Relaxed surfaces of CoNi2 (Cmcm)

Miller indices refer to the conventional cell with roughly a = 2.4 Å, b = 13.0 Å, c = 4.0 Å. A slab's termination, or an adsorbate's site, needn't be the most stable one. Unless it was free, the lattice is the bulk crystal's, which may come from another functional.

A (001) slab (6 Co and 12 Ni atoms, net moment 18.8 μB), relaxed in RPBE:
18
Lattice="2.5047 0 0 -1.2524 6.577 0 0 0 24.2392" pbc="T T F"
Ni 1.252 1.446 7.031
Ni 0 3.673 7.036
Co 1.252 5.871 7.071
Co 0 0.723 9.041
Ni 1.252 2.905 9.053
Ni 0 5.109 9.058
Ni 1.252 1.465 11.098
Ni 0 3.677 11.1
Co 1.252 5.869 11.096
Co 0 0.708 13.144
Ni 1.252 2.9 13.139
Ni 0 5.112 13.142
Ni 1.252 1.468 15.181
Ni 0 3.672 15.186
Co 1.252 5.854 15.199
Co 0 0.706 17.169
Ni 1.252 2.904 17.203
Ni 0 5.131 17.208

A (001) slab with O added as an adsorbate (18 Co, 36 Ni and 1 O atoms, net moment 57.7 μB), relaxed in RPBE with the first 27 atoms held:
55
Lattice="7.5141 0 0 -3.7571 6.577 0 0 0 24.2392" pbc="T T F"
Ni 1.252 1.446 5.781
Ni 3.757 1.446 5.781
Ni 6.262 1.446 5.781
Ni 0 3.673 5.786
Ni 2.505 3.673 5.786
Ni 5.009 3.673 5.786
Co -1.252 5.871 5.821
Co 1.252 5.871 5.821
Co 3.757 5.871 5.821
Co 0 0.723 7.791
Co 2.505 0.723 7.791
Co 5.009 0.723 7.791
Ni -1.252 2.905 7.803
Ni 1.252 2.905 7.803
Ni 3.757 2.905 7.803
Ni -2.505 5.109 7.808
Ni 0 5.109 7.808
Ni 2.505 5.109 7.808
Ni 1.252 1.465 9.848
Ni 3.757 1.465 9.848
Ni 6.262 1.465 9.848
Ni 0 3.677 9.85
Ni 2.505 3.677 9.85
Ni 5.009 3.677 9.85
Co -1.252 5.869 9.846
Co 1.252 5.869 9.846
Co 3.757 5.869 9.846
Co 0 0.712 11.886
Co 2.504 0.709 11.9
Co 5.01 0.709 11.9
Ni -1.247 2.9 11.886
Ni 1.247 2.9 11.886
Ni 3.757 2.897 11.89
Ni -2.502 5.11 11.887
Ni 0 5.109 11.899
Ni 2.502 5.11 11.887
Ni 1.254 1.465 13.923
Ni 3.757 1.454 13.947
Ni 6.26 1.465 13.923
Ni 2.5 3.666 13.918
Ni 5.014 3.666 13.918
Co -1.25 5.865 13.948
Co 1.25 5.865 13.948
Co 3.757 5.855 13.922
Ni 0 3.689 13.95
Co 0 0.697 15.893
Ni -1.249 2.883 15.933
Ni 1.249 2.883 15.933
Ni 3.757 2.939 15.926
Ni -2.536 5.104 15.925
Ni 2.536 5.104 15.925
Co 2.478 0.713 16.002
Co 5.036 0.713 16.002
Ni 0 5.074 16.034
O 3.757 0.01 17.163

A (001) slab with O added as an adsorbate (18 Co, 36 Ni and 1 O atoms, net moment 57.7 μB), relaxed in RPBE with the first 27 atoms held:
55
Lattice="7.5141 0 0 -3.7571 6.577 0 0 0 24.2392" pbc="T T F"
Ni 1.252 1.446 5.781
Ni 3.757 1.446 5.781
Ni 6.262 1.446 5.781
Ni 0 3.673 5.786
Ni 2.505 3.673 5.786
Ni 5.009 3.673 5.786
Co -1.252 5.871 5.821
Co 1.252 5.871 5.821
Co 3.757 5.871 5.821
Co 0 0.723 7.791
Co 2.505 0.723 7.791
Co 5.009 0.723 7.791
Ni -1.252 2.905 7.803
Ni 1.252 2.905 7.803
Ni 3.757 2.905 7.803
Ni -2.505 5.109 7.808
Ni 0 5.109 7.808
Ni 2.505 5.109 7.808
Ni 1.252 1.465 9.848
Ni 3.757 1.465 9.848
Ni 6.262 1.465 9.848
Ni 0 3.677 9.85
Ni 2.505 3.677 9.85
Ni 5.009 3.677 9.85
Co -1.252 5.869 9.846
Co 1.252 5.869 9.846
Co 3.757 5.869 9.846
Co -0.002 0.713 11.892
Co 2.507 0.713 11.892
Co 5.009 0.713 11.891
Ni -1.252 2.904 11.889
Ni 1.252 2.902 11.892
Ni 3.756 2.904 11.889
Ni -2.505 5.118 11.887
Ni 0 5.113 11.89
Ni 2.505 5.113 11.89
Ni 1.252 1.466 13.916
Ni 3.747 1.461 13.933
Ni 6.272 1.461 13.933
Ni 0.011 3.668 13.939
Ni 2.494 3.668 13.939
Ni 5.009 3.679 13.906
Co -1.25 5.87 13.95
Co 1.252 5.858 13.933
Co 3.755 5.87 13.95
Co 5.009 0.703 15.903
Ni -1.287 2.927 15.921
Ni 3.792 2.927 15.921
Ni -2.505 5.084 15.919
Ni 0.011 5.134 15.938
Ni 2.493 5.134 15.938
Co -0.058 0.693 15.997
Co 2.563 0.693 15.997
Ni 1.252 2.943 16.047
O 1.252 1.396 17.117

A (001) slab with O added as an adsorbate (18 Co, 36 Ni and 1 O atoms, net moment 57.6 μB), relaxed in RPBE with the first 27 atoms held:
55
Lattice="7.5141 0 0 -3.7571 6.577 0 0 0 24.2392" pbc="T T F"
Ni 1.252 1.446 5.781
Ni 3.757 1.446 5.781
Ni 6.262 1.446 5.781
Ni 0 3.673 5.786
Ni 2.505 3.673 5.786
Ni 5.009 3.673 5.786
Co -1.252 5.871 5.821
Co 1.252 5.871 5.821
Co 3.757 5.871 5.821
Co 0 0.723 7.791
Co 2.505 0.723 7.791
Co 5.009 0.723 7.791
Ni -1.252 2.905 7.803
Ni 1.252 2.905 7.803
Ni 3.757 2.905 7.803
Ni -2.505 5.109 7.808
Ni 0 5.109 7.808
Ni 2.505 5.109 7.808
Ni 1.252 1.465 9.848
Ni 3.757 1.465 9.848
Ni 6.262 1.465 9.848
Ni 0 3.677 9.85
Ni 2.505 3.677 9.85
Ni 5.009 3.677 9.85
Co -1.252 5.869 9.846
Co 1.252 5.869 9.846
Co 3.757 5.869 9.846
Co 0 0.71 11.903
Co 2.503 0.715 11.889
Co 5.011 0.715 11.889
Ni -1.254 2.902 11.896
Ni 1.254 2.902 11.896
Ni 3.757 2.908 11.884
Ni -2.506 5.112 11.885
Ni 0 5.11 11.89
Ni 2.506 5.112 11.885
Ni 1.24 1.476 13.944
Ni 3.757 1.481 13.911
Ni 6.274 1.476 13.944
Ni 0 3.669 13.938
Ni 2.498 3.674 13.939
Ni 5.016 3.674 13.939
Co -1.255 5.857 13.929
Co 1.255 5.857 13.929
Co 3.757 5.86 13.932
Co 2.54 0.697 15.89
Co 4.974 0.697 15.89
Ni 3.757 2.92 15.928
Ni -2.512 5.145 15.93
Ni 2.512 5.145 15.93
Ni 0 5.175 15.933
Co 0 0.705 16.033
Ni -1.289 2.944 16.048
Ni 1.289 2.944 16.048
O 0 2.171 17.154
